Relaxed surfaces of LiAu3Ga3 (R3m)

Miller indices refer to the conventional cell with roughly a = 4.4 Å, c = 21.7 Å. A slab's termination, or an adsorbate's site, needn't be the most stable one. Unless it was free, the lattice is the bulk crystal's, which may come from another functional.

A (0001) slab (6 Au, 6 Ga and 2 Li atoms), relaxed in r2SCAN with the first 6 atoms held:
14
Lattice="4.4614 0 0 -2.2307 3.8637 0 0 0 26.6086" pbc="T T F"
Ga 2.231 1.288 10.552
Au 0 2.576 11.643
Ga 0 0 12.417
Ga 0 2.576 14.191
Au 0 0 14.946
Li 2.231 1.288 15.84
Ga 0 0 7.101
Au 2.231 1.288 7.791
Li 0 2.576 8.686
Au 0 0 9.785
Au 0 2.576 16.749
Ga 0 0 17.662
Au 2.231 1.288 18.769
Ga 0 2.576 19.603

A (01-15) slab (12 Au, 12 Ga and 4 Li atoms), relaxed in r2SCAN with the first 12 atoms held:
28
Lattice="4.4614 0 0 2.2307 9.5713 0 0 0 24.9416" pbc="T T F"
Au 2.231 9.491 10.4
Ga 4.461 7.818 10.619
Au 2.231 6.326 11.004
Li 4.461 4.758 11.319
Au 2.231 3.23 11.67
Ga 4.461 1.805 12.115
Ga 2.231 8.331 12.827
Au 4.461 6.892 13.259
Ga 2.231 5.218 13.478
Au 4.461 3.726 13.862
Li 2.231 2.158 14.177
Au 4.461 0.631 14.528
Ga 4.444 0.617 7.713
Li 2.213 7.232 7.748
Au 2.21 2.173 7.823
Ga 4.442 3.541 7.755
Au 4.446 8.748 8.036
Au 4.44 5.951 8.693
Ga 2.21 4.488 9.145
Ga 2.233 1.18 10.214
Ga 4.459 8.933 14.713
Ga 2.241 5.911 16.053
Ga 4.473 4.495 16.362
Au 4.472 7.146 16.6
Ga 4.475 1.841 16.866
Au 2.244 3.264 16.917
Au 2.244 0.429 16.993
Li 2.243 8.521 17.407

A (01-12) slab (12 Au, 12 Ga and 4 Li atoms), relaxed in r2SCAN with the first 11 atoms held:
28
Lattice="4.4614 0 0 0 7.5351 0 0 0 27.8576" pbc="T T F"
Au 0 4.763 11.646
Au 2.231 1.219 11.727
Ga 2.231 3.613 12.598
Ga 0 7.289 12.564
Au 2.231 6.054 13.486
Ga 2.231 1.066 14.412
Li 0 4.723 14.372
Au 2.231 3.443 15.277
Au 0 7.433 15.358
Ga 0 2.293 16.229
Ga 2.231 5.968 16.195
Li 0 0.116 7.055
Ga 2.231 4.153 7.646
Ga 2.231 1.549 7.676
Au 0 2.814 7.985
Au 2.231 6.623 8.128
Ga 0 5.242 8.936
Au 0 0.059 9.956
Ga 0 2.498 10.622
Li 2.231 6.12 10.743
Au 0 4.858 17.131
Li 2.231 3.444 17.895
Au 0 1.943 18.82
Ga 0 6.872 18.822
Ga 2.231 0.79 19.75
Au 2.231 5.865 19.88
Ga 0 4.397 20.014
Au 2.231 3.169 20.386

A (01-18) slab (15 Au, 15 Ga and 5 Li atoms), relaxed in r2SCAN with the first 7 atoms held:
35
Lattice="4.4614 0 0 0 12.502 0 0 0 23.1693" pbc="T T F"
Au 2.231 7.412 11.487
Li 0 8.98 11.494
Au 2.231 10.579 11.546
Ga 0 12.119 11.513
Ga 0 2.796 11.591
Ga 0 5.923 11.594
Au 2.231 1.296 11.683
Au 2.231 0.461 6.407
Li 0 2.837 6.637
Ga 0 5.759 7.007
Ga 0 12.216 7.209
Au 2.231 4.452 7.314
Au 2.231 7.266 7.583
Ga 0 8.519 7.795
Ga 2.231 2.194 8.325
Au 0 10.636 9.215
Li 2.231 12.123 9.175
Au 0 1.348 9.394
Ga 2.231 9.117 9.425
Au 0 4.301 9.481
Ga 2.231 5.599 9.75
Ga 2.231 2.972 13.54
Au 0 4.343 13.656
Ga 2.231 8.798 13.733
Au 0 7.317 13.756
Li 2.231 5.906 13.977
Ga 2.231 11.395 14.106
Au 0 9.993 14.743
Au 2.231 1.167 15.382
Ga 0 12.391 15.523
Au 2.231 3.956 15.921
Ga 0 5.398 16.077
Li 0 2.505 16.375
Ga 0 8.097 16.494
Au 2.231 6.735 16.643
